Relaxed surfaces of MgMo2O4 (Fd-3m)

Miller indices refer to the conventional cell with roughly a = 9.0 Å. A slab's termination, or an adsorbate's site, needn't be the most stable one. Unless it was free, the lattice is the bulk crystal's, which may come from another functional.

A (111) slab with H added as an adsorbate (HMg8Mo16O32, net moment 1 μB), relaxed in r2SCAN+U with the first 17 atoms held:
57
Lattice="6.1805 0 0 0 10.8096 0 0 0 24.7212" pbc="T T F"
Mo 0.045 1.934 5.95
Mg 0.238 5.501 7.107
Mg 3.312 0.061 7.196
O 0.215 3.566 7.187
O 1.701 1.032 7.293
O 4.948 1.051 7.266
O 3.218 3.673 7.508
O 4.827 6.364 7.495
O 3.204 9.027 7.479
O 0.192 9.089 7.52
O 1.791 6.481 7.562
Mo 1.775 8.172 8.5
Mo 0.248 0.068 8.568
Mo 1.706 2.756 8.575
Mo 4.81 2.838 8.555
Mo 3.325 5.47 8.595
Mo 4.808 8.139 8.567
O 4.843 10.019 9.73
O 0.132 1.865 9.75
O 3.284 1.997 9.811
O 1.738 4.515 9.794
O 3.253 7.276 9.773
O 0.264 7.424 9.812
O 1.681 9.899 9.799
O 4.781 4.491 9.861
Mg 3.264 0.105 10.508
Mg 0.183 5.534 10.488
Mo 3.222 3.727 11.136
Mo 0.114 9.144 11.077
Mg 0.152 1.933 11.715
Mg 3.26 7.339 11.729
O 1.649 8.339 12.337
O 0.127 0.043 12.417
O 1.766 2.848 12.445
O 4.755 2.955 12.435
O 3.331 5.441 12.411
O 0.131 5.615 12.447
O 3.223 0.163 12.46
O 4.817 8.375 12.458
Mo 1.687 4.713 13.642
Mo 0.224 7.367 13.629
Mo 1.73 10.037 13.635
Mo 3.262 1.972 13.664
Mo 4.843 4.672 13.71
Mo 4.704 10.092 13.687
O 0.088 3.804 14.726
O 3.246 3.769 14.679
O 4.88 6.357 14.662
O 1.704 6.478 14.736
O 1.806 0.974 14.813
O 0.123 9.183 14.79
O 3.221 9.241 14.939
O 4.743 1.037 15.064
Mg 3.321 7.341 15.103
Mg 0.272 1.999 15.162
H 4.193 0.761 15.809
Mo 1.179 9.652 16.5

A (111) slab with H added as an adsorbate (HMg8Mo16O32, net moment 1 μB), relaxed in r2SCAN+U with the first 17 atoms held:
57
Lattice="6.1805 0 0 0 10.8096 0 0 0 24.7212" pbc="T T F"
Mo 0.045 1.934 5.95
Mg 0.238 5.501 7.107
Mg 3.312 0.061 7.196
O 0.215 3.566 7.187
O 1.701 1.032 7.293
O 4.948 1.051 7.266
O 3.218 3.673 7.508
O 4.827 6.364 7.495
O 3.204 9.027 7.479
O 0.192 9.089 7.52
O 1.791 6.481 7.562
Mo 1.775 8.172 8.5
Mo 0.248 0.068 8.568
Mo 1.706 2.756 8.575
Mo 4.81 2.838 8.555
Mo 3.325 5.47 8.595
Mo 4.808 8.139 8.567
O 0.13 1.864 9.749
O 4.856 10.009 9.742
O 3.285 1.996 9.807
O 1.718 4.529 9.781
O 3.248 7.275 9.776
O 0.272 7.418 9.807
O 1.695 9.904 9.794
O 4.778 4.496 9.861
Mg 3.269 0.106 10.512
Mg 0.171 5.538 10.498
Mo 3.204 3.738 11.115
Mo 0.147 9.14 11.071
Mg 0.142 1.921 11.727
Mg 3.237 7.293 11.73
O 0.2 0.027 12.371
O 1.727 2.886 12.419
O 4.747 2.99 12.378
O 3.306 5.413 12.437
O 4.893 8.201 12.397
O 1.642 8.324 12.397
O 3.236 0.157 12.463
O 0.124 5.662 12.483
Mo 3.284 1.985 13.578
Mo 1.651 4.661 13.64
Mo 4.786 10.014 13.58
Mo 4.86 4.635 13.735
Mo 0.206 7.387 13.679
Mo 1.748 10.04 13.71
O 4.837 1.01 14.658
O 0.075 3.709 14.722
O 3.234 3.765 14.656
O 4.842 6.353 14.665
O 1.629 6.505 14.684
O 0.135 9.057 14.698
O 3.312 9.245 14.863
O 1.918 0.999 14.961
Mg 3.281 7.368 15.099
Mg 0.229 1.899 15.415
Mo 3.7 0.887 16.328
H 5.355 1.367 17.121

A (111) slab with H added as an adsorbate (HMg8Mo16O32, net moment 1 μB), relaxed in r2SCAN+U with the first 17 atoms held:
57
Lattice="6.1805 0 0 0 10.8096 0 0 0 24.7212" pbc="T T F"
Mo 0.045 1.934 5.95
Mg 0.238 5.501 7.107
Mg 3.312 0.061 7.196
O 0.215 3.566 7.187
O 1.701 1.032 7.293
O 4.948 1.051 7.266
O 3.218 3.673 7.508
O 4.827 6.364 7.495
O 3.204 9.027 7.479
O 0.192 9.089 7.52
O 1.791 6.481 7.562
Mo 1.775 8.172 8.5
Mo 0.248 0.068 8.568
Mo 1.706 2.756 8.575
Mo 4.81 2.838 8.555
Mo 3.325 5.47 8.595
Mo 4.808 8.139 8.567
O 0.129 1.865 9.751
O 3.285 1.991 9.804
O 1.72 4.529 9.772
O 3.247 7.277 9.78
O 0.274 7.441 9.829
O 1.7 9.907 9.782
O 4.876 10 9.761
O 4.782 4.495 9.855
Mg 3.273 0.098 10.481
Mg 0.175 5.539 10.491
Mo 3.204 3.744 11.112
Mo 0.172 9.161 11.107
Mg 0.152 1.958 11.724
Mg 3.276 7.332 11.742
O 0.25 0.074 12.401
O 3.176 0.113 12.433
O 1.751 2.869 12.422
O 4.713 2.948 12.396
O 3.341 5.426 12.413
O 0.162 5.558 12.45
O 4.873 8.305 12.407
O 1.734 8.461 12.438
Mo 3.27 1.954 13.581
Mo 0.268 7.344 13.606
Mo 4.814 10.084 13.568
Mo 4.878 4.639 13.729
Mo 1.706 4.692 13.657
Mo 1.787 10.12 13.752
O 4.892 6.353 14.625
O 0.264 9.225 14.584
O 4.844 1.058 14.7
O 0.11 3.729 14.717
O 3.273 3.695 14.657
O 1.765 6.474 14.724
O 3.33 9.327 14.888
O 1.894 0.964 14.998
Mg 3.348 7.412 15.068
Mg 0.231 1.954 15.442
Mo 3.744 0.865 16.377
H 5.373 1.373 17.16

A (111) slab with H added as an adsorbate (HMg8Mo16O32, net moment 1 μB), relaxed in r2SCAN+U with the first 17 atoms held:
57
Lattice="6.1805 0 0 0 10.8096 0 0 0 24.7212" pbc="T T F"
Mo 0.045 1.934 5.95
Mg 0.238 5.501 7.107
Mg 3.312 0.061 7.196
O 0.215 3.566 7.187
O 1.701 1.032 7.293
O 4.948 1.051 7.266
O 3.218 3.673 7.508
O 4.827 6.364 7.495
O 3.204 9.027 7.479
O 0.192 9.089 7.52
O 1.791 6.481 7.562
Mo 1.775 8.172 8.5
Mo 0.248 0.068 8.568
Mo 1.706 2.756 8.575
Mo 4.81 2.838 8.555
Mo 3.325 5.47 8.595
Mo 4.808 8.139 8.567
O 0.132 1.868 9.722
O 3.28 1.999 9.823
O 1.738 4.499 9.822
O 3.254 7.276 9.766
O 0.266 7.432 9.82
O 1.713 9.917 9.776
O 4.874 10.003 9.754
O 4.746 4.474 9.9
Mg 3.295 0.101 10.528
Mg 0.187 5.542 10.525
Mo 0.189 9.157 11.093
Mo 3.217 3.712 11.177
Mg 0.2 1.965 11.641
Mg 3.333 7.382 11.721
O 3.382 5.476 12.346
O 1.774 8.449 12.332
O 0.334 0.101 12.364
O 4.849 2.989 12.373
O 3.354 0.263 12.465
O 0.261 5.663 12.469
O 4.902 8.362 12.466
O 1.661 2.848 12.695
Mo 4.945 10.182 13.612
Mo 3.459 2.061 13.65
Mo 4.902 4.772 13.681
Mo 1.844 4.852 13.679
Mo 0.356 7.453 13.664
Mo 1.859 10.089 13.663
Mg 0.519 2.16 14.572
O 3.34 3.834 14.731
O 1.939 6.613 14.727
O 0.26 9.272 14.708
O 5.058 1.187 14.756
O 5.092 6.476 14.804
O 2.034 1.05 14.95
O 0.306 4.033 15.031
O 3.461 9.436 15.037
Mg 3.545 7.492 15.106
H 0.239 4.604 15.802
Mo 3.433 0.309 16.226

A (111) slab with H added as an adsorbate (HMg8Mo16O32, net moment 1 μB), relaxed in r2SCAN+U with the first 17 atoms held:
57
Lattice="6.1805 0 0 0 10.8096 0 0 0 24.7212" pbc="T T F"
Mo 0.045 1.934 5.95
Mg 0.238 5.501 7.107
Mg 3.312 0.061 7.196
O 0.215 3.566 7.187
O 1.701 1.032 7.293
O 4.948 1.051 7.266
O 3.218 3.673 7.508
O 4.827 6.364 7.495
O 3.204 9.027 7.479
O 0.192 9.089 7.52
O 1.791 6.481 7.562
Mo 1.775 8.172 8.5
Mo 0.248 0.068 8.568
Mo 1.706 2.756 8.575
Mo 4.81 2.838 8.555
Mo 3.325 5.47 8.595
Mo 4.808 8.139 8.567
O 0.134 1.863 9.741
O 3.283 1.985 9.806
O 1.726 4.521 9.791
O 3.252 7.279 9.765
O 0.265 7.426 9.82
O 1.685 9.9 9.802
O 4.858 10.009 9.752
O 4.775 4.49 9.866
Mg 3.272 0.102 10.532
Mg 0.18 5.534 10.518
Mo 3.205 3.726 11.127
Mo 0.135 9.138 11.087
Mg 0.184 1.927 11.692
Mg 3.282 7.322 11.711
O 1.689 8.355 12.35
O 0.217 0.05 12.412
O 4.766 2.904 12.389
O 3.308 5.449 12.386
O 3.25 0.165 12.485
O 1.767 2.838 12.484
O 0.167 5.611 12.476
O 4.85 8.319 12.47
Mo 3.33 1.982 13.645
Mo 0.309 7.395 13.642
Mo 4.86 4.612 13.673
Mo 1.713 4.709 13.69
Mo 1.75 10.01 13.682
Mo 4.825 10.089 13.662
O 3.263 3.733 14.715
O 0.16 9.177 14.748
O 1.765 6.487 14.792
O 0.19 3.887 14.888
O 1.849 0.993 14.956
O 4.802 1.012 15.012
O 5.039 6.387 14.99
O 3.329 9.261 14.953
Mg 0.247 2.047 15.077
Mg 3.368 7.372 15.099
H 5.62 6.013 15.669
Mo 3.287 0.374 16.252
